Relaxed structures: F-43m BeTe(110) on Fm-3m Na2O(110)

1 cell of BeTe(110) on 1 of Na2O(110), with [1-10] along [1-10]; the film is strained by −3.3% and −3.3% in the plane and +2.0% along its normal. The learned potential PET-MAD placed the film on the substrate, for up to three pairs of terminations. DFT then relaxed up to 6 Å on each side of the interface, with the rest of the substrate held and the rest of the film rigid, and the same atoms of each slab alone.

The interface (10 Be, 20 Na, 10 O and 10 Te atoms), relaxed in r2SCAN+rVV10:
50
Lattice="3.8615 0 0 0 5.461 0 0 0 51.84" pbc="T T F"
Na 0.003 1.464 6.79
Na 0.002 3.99 6.793
O 1.933 2.729 6.945
O 0 5.46 8.68
Na 1.932 1.36 8.766
Na 1.931 4.098 8.764
Na 0 1.367 10.675
O 1.932 2.73 10.693
Na 0 4.093 10.676
O 0 0 12.595
Na 1.931 1.365 12.595
Na 1.931 4.096 12.595
Na 0 1.365 14.526
O 1.931 2.731 14.526
Na 0 4.096 14.526
O 0 0 16.457
Na 1.931 1.365 16.457
Na 1.931 4.096 16.457
Na 0 1.365 18.387
O 1.931 2.731 18.387
Na 0 4.096 18.387
Na 1.931 1.325 20.235
O 0 5.444 20.328
Na 1.931 4.073 20.387
Na 0.001 1.416 22.063
O 1.931 2.656 22.166
Na 0.001 4.04 22.579
Na 1.931 1.289 23.877
O 0.001 0.094 24.358
Na 1.931 4.291 25.519
Be 0 0.794 25.672
Te 1.931 1.642 26.748
Te 0 4.279 28.669
Be 1.93 2.915 28.927
Be 3.861 0.05 30.764
Te 1.93 1.456 30.811
Be 1.931 2.794 32.819
Te 0 4.201 32.818
Be 0 0.064 34.855
Te 1.931 1.47 34.854
Be 1.931 2.794 36.891
Te 0 4.201 36.889
Be 0 0.064 38.926
Te 1.931 1.47 38.925
Be 1.932 2.81 40.925
Te 0.002 4.216 40.965
Te 1.934 1.479 42.946
Be 0.003 0.053 43.06
Be 1.931 3.231 44.527
Te 0.001 4.348 45.209

The strained slab of F-43m BeTe(110) alone (10 Be and 10 Te atoms), relaxed in r2SCAN+rVV10:
20
Lattice="3.8615 0 0 0 5.461 0 0 0 32" pbc="T T F"
Te 1.925 1.582 6.652
Be 3.856 0.447 7.322
Be 1.925 2.755 8.81
Te 3.856 4.174 8.916
Be 3.857 0.046 10.942
Te 1.926 1.457 10.896
Be 1.926 2.765 12.948
Te 3.857 4.172 12.947
Be 3.857 0.035 14.983
Te 1.926 1.441 14.982
Be 1.926 2.765 17.019
Te 3.857 4.172 17.018
Be 3.857 0.035 19.054
Te 1.926 1.441 19.053
Be 1.927 2.781 21.054
Te 3.858 4.187 21.093
Te 1.929 1.449 23.074
Be 3.859 0.024 23.188
Be 1.925 3.202 24.655
Te 3.857 4.319 25.337
